Relaxed crystal structures

Fe5Cr(PO4)6 (R3), relaxed in r2SCAN+U:
{"group": "R3", "cell": {"a": 8.552, "c": 20.141}, "sites": [["Fe", "3a", 0, 0, 0], ["Fe", "3a", 0, 0, 0.1449], ["Fe", "3a", 0, 0, 0.352], ["Fe", "3a", 0, 0, 0.4982], ["Fe", "3a", 0, 0, 0.6453], ["Cr", "3a", 0, 0, 0.8572], ["P", "9b", 0.0348, 0.6667, 0.9147], ["P", "9b", 0.0384, 0.3708, 0.4159], ["O", "9b", 0.0083, 0.8042, 0.3102], ["O", "9b", 0.0089, 0.2002, 0.8107], ["O", "9b", 0.0079, 0.8331, 0.9258], ["O", "9b", 0.0098, 0.1772, 0.4269], ["O", "9b", 0.1406, 0.6798, 0.853], ["O", "9b", 0.1413, 0.4604, 0.3531], ["O", "9b", 0.1665, 0.6769, 0.2369], ["O", "9b", 0.1669, 0.487, 0.7375]]}

Fe5Cr(PO4)6 (P1), relaxed in r2SCAN+U:
{"group": "P1", "cell": {"a": 6.344, "b": 7.861, "c": 8.811, "alpha": 98.25, "beta": 104.11, "gamma": 102.25}, "sites": [["Fe", "1a", 0.752, 0.694, 0.409], ["Fe", "1a", 0.2203, 0.3259, 0.5645], ["Fe", "1a", 0.4615, 0.9147, 0.199], ["Fe", "1a", 0.5116, 0.1027, 0.7737], ["Fe", "1a", 0.9766, 0.3103, 0.0103], ["Cr", "1a", 0.0059, 0.7064, 0.97], ["P", "1a", -0.0033, 1.0179, 0.2471], ["P", "1a", 0.974, -0.0019, 0.7281], ["P", "1a", 0.1902, 0.6116, 0.3274], ["P", "1a", 0.78, 0.4096, 0.6451], ["P", "1a", 0.5157, 0.3139, 0.1178], ["P", "1a", 0.4644, 0.7028, 0.8588], ["O", "1a", 0.1558, 0.1022, 0.4103], ["O", "1a", 0.8161, 0.9158, 0.5638], ["O", "1a", 0.7738, 0.8928, 0.255], ["O", "1a", 0.1989, 0.1214, 0.7204], ["O", "1a", 0.121, 0.9009, 0.1597], ["O", "1a", 0.8528, 0.1214, 0.8119], ["O", "1a", 0.93, 0.1493, 0.1478], ["O", "1a", 0.0344, 0.8654, 0.8274], ["O", "1a", 0.241, 0.4514, 0.3904], ["O", "1a", 0.7213, 0.565, 0.577], ["O", "1a", 0.0647, 0.7097, 0.4199], ["O", "1a", 0.9092, 0.3126, 0.5543], ["O", "1a", 0.4211, 0.7409, 0.3369], ["O", "1a", 0.5505, 0.2771, 0.6357], ["O", "1a", 0.0535, 0.5532, 0.1446], ["O", "1a", 0.9163, 0.4725, 0.826], ["O", "1a", 0.6496, 0.4859, 0.2317], ["O", "1a", 0.3295, 0.5317, 0.743], ["O", "1a", 0.5107, 0.1573, 0.204], ["O", "1a", 0.4686, 0.861, 0.7745], ["O", "1a", 0.6273, 0.2757, 0.9786], ["O", "1a", 0.3436, 0.7395, -0.0049], ["O", "1a", 0.28, 0.3197, 0.0319], ["O", "1a", 0.6969, 0.6971, 0.9497]]}

Zn2Fe(PO4)2 (P21/c), relaxed in r2SCAN+U:
{"group": "P2_1/n", "cell": {"a": 7.563, "b": 8.601, "c": 5.038, "beta": 95.78}, "sites": [["Zn", "4e", 0.6222, 0.1344, 0.0663], ["Fe", "2d", 0, 0, 0.5], ["P", "4e", 0.1979, 0.192, 0.0292], ["O", "4e", 0.0516, 0.1279, 0.8286], ["O", "4e", 0.1325, 0.2024, 0.3075], ["O", "4e", 0.251, 0.3535, 0.9248], ["O", "4e", 0.3617, 0.0827, 0.0494]]}
